Relaxed structures from a DFT study of SiH2Cl2 adsorbed on diamond(100)-(2×1), with one H on each dimer atom

They can include metastable forms and reference structures, such as a clean host or a free molecule. Learned potentials proposed many of the starting structures, and made any amorphous part.

A slab (C128Cl2H34Si), relaxed in r2SCAN+rVV10 with the first 64 atoms held:
165
Lattice="10.0616 0 0 0 10.0616 0 0 0 29" pbc="T T F"
H 0 0.053 5.001
H 2.515 0.054 5
H 5.031 0.055 5
H 7.546 0.054 5
H 0 2.539 5.028
H 2.516 2.54 5.028
H 5.031 2.541 5.029
H 7.546 2.54 5.028
H 0 5.085 5
H 2.516 5.085 5
H 5.031 5.085 5.001
H 7.546 5.085 5
H 0 7.57 5.028
H 2.517 7.57 5.029
H 5.031 7.57 5.028
H 7.545 7.57 5.029
C 0 0.473 6.012
C 2.515 0.473 6.011
C 5.031 0.474 6.012
C 7.546 0.473 6.011
C 0 2.096 6.029
C 2.515 2.097 6.029
C 5.031 2.097 6.03
C 7.546 2.097 6.029
C 0 5.504 6.012
C 2.515 5.504 6.012
C 5.031 5.504 6.012
C 7.546 5.504 6.012
C 0 7.127 6.03
C 2.516 7.127 6.03
C 5.031 7.127 6.029
C 7.546 7.127 6.03
C 1.258 0.11 6.818
C 3.773 0.11 6.818
C 6.288 0.11 6.818
C 8.804 0.11 6.818
C 1.258 2.446 6.843
C 3.773 2.446 6.844
C 6.289 2.446 6.844
C 8.804 2.446 6.843
C 1.258 5.141 6.818
C 3.773 5.141 6.819
C 6.288 5.141 6.819
C 8.804 5.141 6.818
C 1.258 7.477 6.843
C 3.774 7.477 6.843
C 6.288 7.477 6.843
C 8.804 7.477 6.843
C 1.258 3.808 7.638
C 3.773 3.808 7.638
C 6.289 3.808 7.638
C 8.804 3.808 7.638
C 1.258 8.839 7.638
C 3.773 8.839 7.638
C 6.288 8.839 7.638
C 8.804 8.839 7.638
C 1.258 1.258 7.823
C 3.773 1.258 7.823
C 6.288 1.258 7.823
C 8.804 1.258 7.823
C 1.258 6.289 7.823
C 3.773 6.289 7.824
C 6.288 6.289 7.824
C 8.804 6.289 7.823
C 0 3.809 8.563
C 2.515 3.809 8.563
C 5.031 3.808 8.563
C 7.546 3.809 8.563
C 0 8.839 8.563
C 2.515 8.839 8.563
C 5.031 8.839 8.563
C 7.546 8.839 8.563
C 0 1.261 8.675
C 2.515 1.261 8.675
C 5.031 1.261 8.675
C 7.546 1.261 8.675
C 0 6.292 8.675
C 2.515 6.292 8.675
C 5.031 6.292 8.676
C 7.546 6.292 8.675
C 0 2.556 9.456
C 2.515 2.556 9.456
C 5.031 2.556 9.457
C 7.546 2.556 9.456
C 0 7.587 9.457
C 2.515 7.587 9.457
C 5.031 7.587 9.457
C 7.546 7.587 9.457
C 0 0.008 9.569
C 2.515 0.008 9.569
C 5.031 0.008 9.569
C 7.546 0.008 9.569
C 0 5.039 9.569
C 2.515 5.039 9.569
C 5.031 5.039 9.569
C 7.546 5.039 9.569
C 1.258 2.558 10.308
C 3.773 2.558 10.308
C 6.289 2.558 10.308
C 8.804 2.558 10.308
C 1.258 7.589 10.308
C 3.773 7.589 10.309
C 6.288 7.589 10.309
C 8.804 7.589 10.308
C 1.258 0.009 10.494
C 3.773 0.009 10.494
C 6.288 0.009 10.494
C 8.804 0.009 10.494
C 1.258 5.04 10.494
C 3.773 5.04 10.495
C 6.288 5.04 10.495
C 8.804 5.04 10.494
C 1.258 1.371 11.289
C 3.773 1.371 11.288
C 6.288 1.371 11.289
C 8.804 1.371 11.289
C 1.258 3.707 11.313
C 3.773 3.706 11.313
C 6.288 3.707 11.313
C 8.803 3.707 11.312
C 1.258 6.402 11.29
C 3.773 6.402 11.29
C 6.288 6.402 11.29
C 8.804 6.402 11.289
C 1.258 8.738 11.313
C 3.773 8.738 11.313
C 6.288 8.738 11.314
C 8.804 8.738 11.313
C 0 1.721 12.102
C 2.515 1.721 12.101
C 5.031 1.721 12.103
C 7.546 1.721 12.103
C -0.001 3.344 12.118
C 2.515 3.344 12.119
C 5.031 3.344 12.12
C 7.546 3.344 12.119
C 0 6.753 12.103
C 2.515 6.753 12.103
C 5.031 6.753 12.103
C 7.546 6.753 12.103
C 0 8.376 12.12
C 2.516 8.376 12.12
C 5.031 8.376 12.12
C 7.546 8.375 12.12
H -0.001 1.277 13.103
H 2.518 1.272 13.1
H 5.029 1.28 13.104
H 7.546 1.28 13.105
H 2.518 3.765 13.13
H 5.029 3.762 13.132
H 7.546 3.764 13.131
H 10.059 3.768 13.127
H 0 6.312 13.105
H 2.516 6.312 13.106
H 5.03 6.311 13.105
H 7.546 6.312 13.105
H 0.001 8.796 13.131
H 2.516 8.796 13.13
H 5.03 8.795 13.131
H 7.547 8.795 13.131
H 0.997 2.784 15.045
Cl 1.363 0.014 15.719
Cl 3.74 2.372 15.795
Si 1.748 1.996 16.036
H 1.379 2.321 17.425

A slab (C128Cl2H34Si), relaxed in r2SCAN+rVV10 with the first 64 atoms held:
165
Lattice="10.0616 0 0 0 10.0616 0 0 0 29" pbc="T T F"
H 0 0.053 5.001
H 2.515 0.054 5
H 5.031 0.055 5
H 7.546 0.054 5
H 0 2.539 5.028
H 2.516 2.54 5.028
H 5.031 2.541 5.029
H 7.546 2.54 5.028
H 0 5.085 5
H 2.516 5.085 5
H 5.031 5.085 5.001
H 7.546 5.085 5
H 0 7.57 5.028
H 2.517 7.57 5.029
H 5.031 7.57 5.028
H 7.545 7.57 5.029
C 0 0.473 6.012
C 2.515 0.473 6.011
C 5.031 0.474 6.012
C 7.546 0.473 6.011
C 0 2.096 6.029
C 2.515 2.097 6.029
C 5.031 2.097 6.03
C 7.546 2.097 6.029
C 0 5.504 6.012
C 2.515 5.504 6.012
C 5.031 5.504 6.012
C 7.546 5.504 6.012
C 0 7.127 6.03
C 2.516 7.127 6.03
C 5.031 7.127 6.029
C 7.546 7.127 6.03
C 1.258 0.11 6.818
C 3.773 0.11 6.818
C 6.288 0.11 6.818
C 8.804 0.11 6.818
C 1.258 2.446 6.843
C 3.773 2.446 6.844
C 6.289 2.446 6.844
C 8.804 2.446 6.843
C 1.258 5.141 6.818
C 3.773 5.141 6.819
C 6.288 5.141 6.819
C 8.804 5.141 6.818
C 1.258 7.477 6.843
C 3.774 7.477 6.843
C 6.288 7.477 6.843
C 8.804 7.477 6.843
C 1.258 3.808 7.638
C 3.773 3.808 7.638
C 6.289 3.808 7.638
C 8.804 3.808 7.638
C 1.258 8.839 7.638
C 3.773 8.839 7.638
C 6.288 8.839 7.638
C 8.804 8.839 7.638
C 1.258 1.258 7.823
C 3.773 1.258 7.823
C 6.288 1.258 7.823
C 8.804 1.258 7.823
C 1.258 6.289 7.823
C 3.773 6.289 7.824
C 6.288 6.289 7.824
C 8.804 6.289 7.823
C 0 3.809 8.563
C 2.515 3.809 8.563
C 5.031 3.809 8.563
C 7.546 3.809 8.563
C 0 8.839 8.563
C 2.515 8.839 8.563
C 5.031 8.839 8.563
C 7.546 8.839 8.563
C 0 1.261 8.675
C 2.515 1.261 8.675
C 5.031 1.261 8.675
C 7.546 1.261 8.675
C 0 6.292 8.675
C 2.515 6.292 8.675
C 5.031 6.292 8.675
C 7.546 6.292 8.675
C 0 2.556 9.457
C 2.515 2.556 9.457
C 5.031 2.556 9.457
C 7.546 2.556 9.457
C 0 7.587 9.456
C 2.515 7.587 9.457
C 5.031 7.587 9.457
C 7.546 7.587 9.456
C 0 0.008 9.568
C 2.515 0.008 9.569
C 5.031 0.008 9.569
C 7.546 0.008 9.568
C 0 5.039 9.569
C 2.515 5.039 9.569
C 5.031 5.039 9.569
C 7.546 5.039 9.569
C 1.258 2.558 10.308
C 3.773 2.558 10.308
C 6.289 2.558 10.308
C 8.804 2.558 10.308
C 1.258 7.589 10.308
C 3.773 7.589 10.308
C 6.288 7.589 10.308
C 8.804 7.589 10.307
C 1.258 0.009 10.494
C 3.773 0.009 10.494
C 6.288 0.009 10.494
C 8.804 0.009 10.494
C 1.258 5.04 10.494
C 3.773 5.04 10.494
C 6.289 5.04 10.494
C 8.804 5.04 10.494
C 1.257 1.371 11.289
C 3.773 1.371 11.289
C 6.289 1.371 11.289
C 8.804 1.371 11.289
C 1.258 3.707 11.313
C 3.773 3.707 11.313
C 6.289 3.707 11.313
C 8.804 3.707 11.313
C 1.258 6.402 11.29
C 3.773 6.402 11.289
C 6.289 6.402 11.289
C 8.804 6.402 11.289
C 1.258 8.738 11.313
C 3.773 8.738 11.313
C 6.288 8.738 11.313
C 8.804 8.738 11.312
C 0 1.721 12.103
C 2.515 1.721 12.102
C 5.03 1.722 12.101
C 7.546 1.721 12.102
C 0 3.344 12.12
C 2.515 3.344 12.12
C 5.031 3.344 12.119
C 7.546 3.344 12.12
C 0 6.753 12.103
C 2.515 6.752 12.103
C 5.031 6.752 12.103
C 7.547 6.753 12.102
C 0 8.375 12.12
C 2.515 8.375 12.12
C 5.031 8.374 12.119
C 7.546 8.374 12.117
H 2.515 1.28 13.105
H 5.029 1.28 13.103
H 7.55 1.28 13.105
H 10.06 1.279 13.105
H -0.001 3.763 13.131
H 2.515 3.764 13.131
H 5.031 3.764 13.131
H 7.546 3.764 13.131
H 2.516 6.312 13.105
H 5.031 6.313 13.106
H 7.547 6.314 13.105
H 10.06 6.313 13.106
H 2.515 8.794 13.131
H 5.029 8.792 13.131
H 7.551 8.795 13.127
H 10.06 8.794 13.13
H 5.984 0.18 14.993
Cl 6.368 7.505 15.783
Cl 8.727 9.884 15.759
Si 6.738 9.498 16.018
H 6.367 9.882 17.391

A slab (C128Cl2H34Si), relaxed in r2SCAN+rVV10 with the first 64 atoms held:
165
Lattice="10.0616 0 0 0 10.0616 0 0 0 29" pbc="T T F"
H 0 0.053 5.001
H 2.515 0.054 5
H 5.031 0.055 5
H 7.546 0.054 5
H 0 2.539 5.028
H 2.516 2.54 5.028
H 5.031 2.541 5.029
H 7.546 2.54 5.028
H 0 5.085 5
H 2.516 5.085 5
H 5.031 5.085 5.001
H 7.546 5.085 5
H 0 7.57 5.028
H 2.517 7.57 5.029
H 5.031 7.57 5.028
H 7.545 7.57 5.029
C 0 0.473 6.012
C 2.515 0.473 6.011
C 5.031 0.474 6.012
C 7.546 0.473 6.011
C 0 2.096 6.029
C 2.515 2.097 6.029
C 5.031 2.097 6.03
C 7.546 2.097 6.029
C 0 5.504 6.012
C 2.515 5.504 6.012
C 5.031 5.504 6.012
C 7.546 5.504 6.012
C 0 7.127 6.03
C 2.516 7.127 6.03
C 5.031 7.127 6.029
C 7.546 7.127 6.03
C 1.258 0.11 6.818
C 3.773 0.11 6.818
C 6.288 0.11 6.818
C 8.804 0.11 6.818
C 1.258 2.446 6.843
C 3.773 2.446 6.844
C 6.289 2.446 6.844
C 8.804 2.446 6.843
C 1.258 5.141 6.818
C 3.773 5.141 6.819
C 6.288 5.141 6.819
C 8.804 5.141 6.818
C 1.258 7.477 6.843
C 3.774 7.477 6.843
C 6.288 7.477 6.843
C 8.804 7.477 6.843
C 1.258 3.808 7.638
C 3.773 3.808 7.638
C 6.289 3.808 7.638
C 8.804 3.808 7.638
C 1.258 8.839 7.638
C 3.773 8.839 7.638
C 6.288 8.839 7.638
C 8.804 8.839 7.638
C 1.258 1.258 7.823
C 3.773 1.258 7.823
C 6.288 1.258 7.823
C 8.804 1.258 7.823
C 1.258 6.289 7.823
C 3.773 6.289 7.824
C 6.288 6.289 7.824
C 8.804 6.289 7.823
C 0 3.808 8.563
C 2.515 3.808 8.563
C 5.031 3.808 8.563
C 7.546 3.809 8.563
C 0 8.839 8.563
C 2.515 8.839 8.563
C 5.031 8.84 8.563
C 7.546 8.839 8.563
C 0 1.261 8.675
C 2.515 1.261 8.675
C 5.031 1.261 8.675
C 7.546 1.261 8.675
C 0 6.292 8.675
C 2.515 6.292 8.675
C 5.031 6.292 8.675
C 7.546 6.292 8.675
C 0 2.556 9.457
C 2.515 2.556 9.457
C 5.031 2.556 9.457
C 7.546 2.556 9.457
C 0 7.587 9.456
C 2.515 7.587 9.456
C 5.031 7.587 9.456
C 7.546 7.587 9.456
C 0 0.008 9.569
C 2.515 0.008 9.569
C 5.031 0.008 9.569
C 7.546 0.008 9.569
C 0 5.039 9.569
C 2.515 5.039 9.569
C 5.031 5.039 9.569
C 7.546 5.039 9.569
C 1.258 2.558 10.308
C 3.773 2.558 10.308
C 6.288 2.558 10.308
C 8.804 2.558 10.308
C 1.258 7.589 10.308
C 3.773 7.589 10.307
C 6.289 7.589 10.307
C 8.804 7.589 10.308
C 1.258 0.009 10.494
C 3.773 0.009 10.494
C 6.288 0.009 10.494
C 8.804 0.009 10.494
C 1.258 5.04 10.494
C 3.773 5.039 10.494
C 6.289 5.04 10.494
C 8.804 5.04 10.494
C 1.258 1.371 11.289
C 3.773 1.371 11.289
C 6.288 1.371 11.289
C 8.804 1.371 11.289
C 1.258 3.707 11.313
C 3.773 3.707 11.313
C 6.288 3.707 11.313
C 8.804 3.707 11.313
C 1.257 6.402 11.289
C 3.773 6.402 11.287
C 6.289 6.402 11.288
C 8.804 6.402 11.289
C 1.258 8.738 11.313
C 3.773 8.738 11.312
C 6.289 8.738 11.312
C 8.804 8.738 11.312
C 0 1.721 12.103
C 2.515 1.721 12.103
C 5.031 1.721 12.103
C 7.546 1.721 12.103
C 0 3.344 12.12
C 2.516 3.344 12.12
C 5.031 3.345 12.12
C 7.546 3.344 12.12
C 0 6.752 12.102
C 2.516 6.752 12.101
C 5.031 6.752 12.099
C 7.546 6.753 12.103
C 0 8.375 12.119
C 2.516 8.375 12.119
C 5.031 8.375 12.119
C 7.546 8.376 12.119
H 0 1.28 13.105
H 2.516 1.281 13.105
H 5.032 1.28 13.105
H 7.545 1.28 13.105
H -0.001 3.764 13.131
H 2.516 3.764 13.131
H 5.031 3.765 13.13
H 7.545 3.765 13.131
H -0.001 6.311 13.105
H 2.515 6.308 13.103
H 5.032 6.3 13.096
H 7.544 6.313 13.106
H 2.516 8.795 13.131
H 5.031 8.797 13.128
H 7.547 8.795 13.129
H 10.06 8.794 13.131
H 3.889 7.234 15.148
Cl 5.926 5.276 15.703
Cl 6.312 8.594 15.882
Si 4.995 7.05 16.104
H 4.542 7.025 17.505

A slab (C128Cl2H34Si), relaxed in r2SCAN+rVV10 with the first 64 atoms held:
165
Lattice="10.0616 0 0 0 10.0616 0 0 0 29" pbc="T T F"
H 0 0.053 5.001
H 2.515 0.054 5
H 5.031 0.055 5
H 7.546 0.054 5
H 0 2.539 5.028
H 2.516 2.54 5.028
H 5.031 2.541 5.029
H 7.546 2.54 5.028
H 0 5.085 5
H 2.516 5.085 5
H 5.031 5.085 5.001
H 7.546 5.085 5
H 0 7.57 5.028
H 2.517 7.57 5.029
H 5.031 7.57 5.028
H 7.545 7.57 5.029
C 0 0.473 6.012
C 2.515 0.473 6.011
C 5.031 0.474 6.012
C 7.546 0.473 6.011
C 0 2.096 6.029
C 2.515 2.097 6.029
C 5.031 2.097 6.03
C 7.546 2.097 6.029
C 0 5.504 6.012
C 2.515 5.504 6.012
C 5.031 5.504 6.012
C 7.546 5.504 6.012
C 0 7.127 6.03
C 2.516 7.127 6.03
C 5.031 7.127 6.029
C 7.546 7.127 6.03
C 1.258 0.11 6.818
C 3.773 0.11 6.818
C 6.288 0.11 6.818
C 8.804 0.11 6.818
C 1.258 2.446 6.843
C 3.773 2.446 6.844
C 6.289 2.446 6.844
C 8.804 2.446 6.843
C 1.258 5.141 6.818
C 3.773 5.141 6.819
C 6.288 5.141 6.819
C 8.804 5.141 6.818
C 1.258 7.477 6.843
C 3.774 7.477 6.843
C 6.288 7.477 6.843
C 8.804 7.477 6.843
C 1.258 3.808 7.638
C 3.773 3.808 7.638
C 6.289 3.808 7.638
C 8.804 3.808 7.638
C 1.258 8.839 7.638
C 3.773 8.839 7.638
C 6.288 8.839 7.638
C 8.804 8.839 7.638
C 1.258 1.258 7.823
C 3.773 1.258 7.823
C 6.288 1.258 7.823
C 8.804 1.258 7.823
C 1.258 6.289 7.823
C 3.773 6.289 7.824
C 6.288 6.289 7.824
C 8.804 6.289 7.823
C 0 3.809 8.563
C 2.515 3.809 8.563
C 5.031 3.809 8.563
C 7.546 3.809 8.563
C 0 8.839 8.563
C 2.515 8.839 8.563
C 5.031 8.839 8.563
C 7.546 8.839 8.563
C 0 1.261 8.675
C 2.515 1.261 8.675
C 5.031 1.261 8.675
C 7.546 1.261 8.675
C 0 6.292 8.675
C 2.515 6.292 8.675
C 5.031 6.292 8.675
C 7.546 6.292 8.675
C 0 2.556 9.456
C 2.515 2.556 9.456
C 5.031 2.556 9.456
C 7.546 2.556 9.457
C 0 7.587 9.457
C 2.515 7.587 9.457
C 5.031 7.587 9.457
C 7.546 7.587 9.457
C 0 0.008 9.568
C 2.515 0.008 9.568
C 5.031 0.008 9.569
C 7.546 0.008 9.569
C 0 5.039 9.569
C 2.515 5.039 9.569
C 5.031 5.039 9.569
C 7.546 5.039 9.569
C 1.257 2.558 10.307
C 3.773 2.558 10.307
C 6.289 2.558 10.308
C 8.804 2.558 10.308
C 1.258 7.589 10.308
C 3.773 7.589 10.308
C 6.288 7.589 10.309
C 8.804 7.589 10.308
C 1.258 0.008 10.493
C 3.773 0.009 10.494
C 6.288 0.009 10.494
C 8.804 0.009 10.494
C 1.258 5.04 10.494
C 3.773 5.04 10.494
C 6.288 5.04 10.495
C 8.804 5.04 10.494
C 1.257 1.371 11.287
C 3.774 1.371 11.287
C 6.288 1.371 11.289
C 8.804 1.371 11.289
C 1.257 3.707 11.312
C 3.773 3.707 11.312
C 6.289 3.707 11.313
C 8.804 3.707 11.313
C 1.258 6.402 11.289
C 3.773 6.402 11.29
C 6.288 6.402 11.29
C 8.804 6.402 11.29
C 1.258 8.738 11.313
C 3.773 8.738 11.313
C 6.288 8.738 11.314
C 8.804 8.738 11.313
C 0 1.721 12.102
C 2.515 1.722 12.098
C 5.03 1.721 12.103
C 7.546 1.721 12.103
C 0 3.344 12.119
C 2.515 3.344 12.118
C 5.031 3.344 12.119
C 7.546 3.344 12.12
C 0 6.753 12.103
C 2.515 6.753 12.103
C 5.031 6.753 12.103
C 7.546 6.753 12.103
C 0 8.376 12.12
C 2.515 8.376 12.119
C 5.03 8.376 12.121
C 7.546 8.375 12.12
H 0.001 1.278 13.104
H 2.514 1.264 13.094
H 5.029 1.278 13.104
H 7.546 1.28 13.105
H 0 3.764 13.131
H 2.514 3.769 13.127
H 5.032 3.766 13.13
H 7.546 3.764 13.131
H 0 6.312 13.105
H 2.515 6.313 13.106
H 5.03 6.312 13.106
H 7.546 6.312 13.105
H 0.002 8.794 13.132
H 2.515 8.795 13.129
H 5.029 8.795 13.132
H 7.546 8.794 13.131
H 3.824 2.687 15.132
H 1.393 2.353 15.208
Cl 2.976 0.013 15.755
Si 2.695 2.038 15.822
Cl 2.667 2.664 17.763
